Relaxed surfaces of Th3PoO8 (R-3m)

Miller indices refer to the conventional cell with roughly a = 3.9 Å, c = 38.2 Å. A slab's termination, or an adsorbate's site, needn't be the most stable one. Unless it was free, the lattice is the bulk crystal's, which may come from another functional.

A (0001) slab (16 O, 2 Po and 6 Th atoms), relaxed in r2SCAN with the first 6 atoms held:
24
Lattice="3.9437 0 0 0 6.8307 0 0 0 28.4147" pbc="T T F"
O 0 2.277 13.394
O 1.972 5.692 13.394
Th 1.972 1.138 14.207
Th 0 4.554 14.207
O 0 0 15.021
O 1.972 3.415 15.021
Po 0 0.177 8.034
O 1.972 6.277 8.435
O 0 2.064 8.505
O 0 6.703 10.069
O 1.972 3.459 10.358
Th 0 2.352 10.928
Th 1.972 5.638 11.004
O 1.972 1.088 11.743
O 0 4.598 11.816
O 0 4.509 16.599
O 1.972 1.189 16.671
Th 1.972 3.47 17.411
Th 0 6.755 17.486
O 1.972 5.648 18.056
O 0 2.404 18.346
O 0 0.212 19.909
O 1.972 2.831 19.98
Po 0 2.1 20.381

A (0001) slab (8 O, 1 Po and 3 Th atoms), relaxed in r2SCAN with the first 6 atoms held:
12
Lattice="3.9437 0 0 -1.9719 3.4154 0 0 0 26.8096" pbc="T T F"
O 0 2.277 11.058
Th 1.972 1.138 11.871
O 0 0 12.685
O 1.972 1.138 14.308
Th 0 0 15.123
O 0 2.277 15.933
O 0 0 7.899
Th 0 2.277 8.666
O 1.972 1.138 9.488
O 0 0 17.442
Po 0 2.277 18.189
O 1.972 1.138 18.828

A (10-14) slab (32 O, 4 Po and 12 Th atoms), relaxed in r2SCAN with the first 24 atoms held:
48
Lattice="3.9437 0 0 0 13.581 0 0 0 26.9279" pbc="T T F"
O 0 0.006 11.038
O 1.972 3.43 11.028
O 0 6.701 11.072
O 1.972 10.142 11.055
Th 1.972 1.155 11.837
Po 0 4.5 11.855
Th 1.972 7.845 11.873
Th 0 11.291 11.855
O 0 2.299 12.638
O 1.972 5.57 12.683
O 0 8.995 12.672
O 1.972 12.439 12.655
O 0 4.575 14.245
O 1.972 1.151 14.256
O 1.972 7.846 14.289
O 0 11.287 14.273
Th 0 2.3 15.055
Po 1.972 5.645 15.073
Th 0 8.99 15.091
Th 1.972 12.436 15.073
O 0 0.003 15.872
O 1.972 3.444 15.856
O 0 6.716 15.9
O 1.972 10.14 15.89
O 0 8.997 7.914
O 1.972 12.447 7.912
O 0 2.265 7.967
O 1.972 5.593 7.97
Th 0 0.007 8.644
Th 0 6.717 8.678
Th 1.972 10.146 8.674
Po 1.972 3.362 8.778
O 1.972 1.16 9.491
O 1.972 7.867 9.505
O 0 11.287 9.481
O 0 4.434 9.57
O 0 2.278 17.423
O 1.972 5.712 17.357
O 0 8.985 17.437
O 1.972 12.439 17.447
Th 1.972 3.429 18.25
Po 0 6.783 18.15
Th 0 -0.001 18.254
Th 1.972 10.139 18.284
O 1.972 1.149 19.014
O 0 4.552 18.958
O 1.972 7.881 18.961
O 0 11.28 19.016

A (10-17) slab (32 O, 4 Po and 12 Th atoms), relaxed in r2SCAN with the first 18 atoms held:
48
Lattice="3.9437 0 0 -1.9719 15.0736 0 0 0 27.5378" pbc="T T F"
O 1.972 14.561 11.781
Th 1.972 9.906 11.998
O 1.972 5.412 12.115
O 0 11.199 12.534
Po 0 6.634 12.695
O 0 2.069 12.856
O 1.972 7.856 13.275
Th 1.972 3.362 13.391
O 0 13.781 13.608
O 0 4.651 13.93
Th 0 0 14.144
O 1.972 10.423 14.359
O 1.972 1.293 14.68
Th 0 11.711 14.897
O 0 7.217 15.014
O 1.972 13.005 15.433
Po 1.972 8.44 15.594
O 1.972 3.874 15.755
O 0 10 7.853
Th 1.972 11.295 8.478
O 1.972 6.842 8.633
O 0 12.527 8.861
Th 0 8.027 9.099
O 0 3.602 9.335
O 1.972 9.396 9.682
Po 1.972 4.832 9.937
O 1.972 0.387 10.045
Th 0 1.588 10.509
O 0 6.03 10.469
O 1.972 11.958 10.674
O 1.972 2.91 11.098
Th 0 13.339 11.144
O 0 8.597 11.419
O 0 9.694 16.248
Th 0 5.088 16.408
O 0 0.47 16.458
O 1.972 6.474 16.854
Th 1.972 1.766 17.013
O 0 12.275 17.196
O 0 2.981 17.502
O 1.972 9.016 17.829
Th 1.972 13.546 17.761
O 0 14.818 18.273
Po 0 10.297 18.4
O 0 5.902 18.674
O 1.972 11.473 18.944
Th 1.972 7.144 19.062
O 0 8.405 19.672
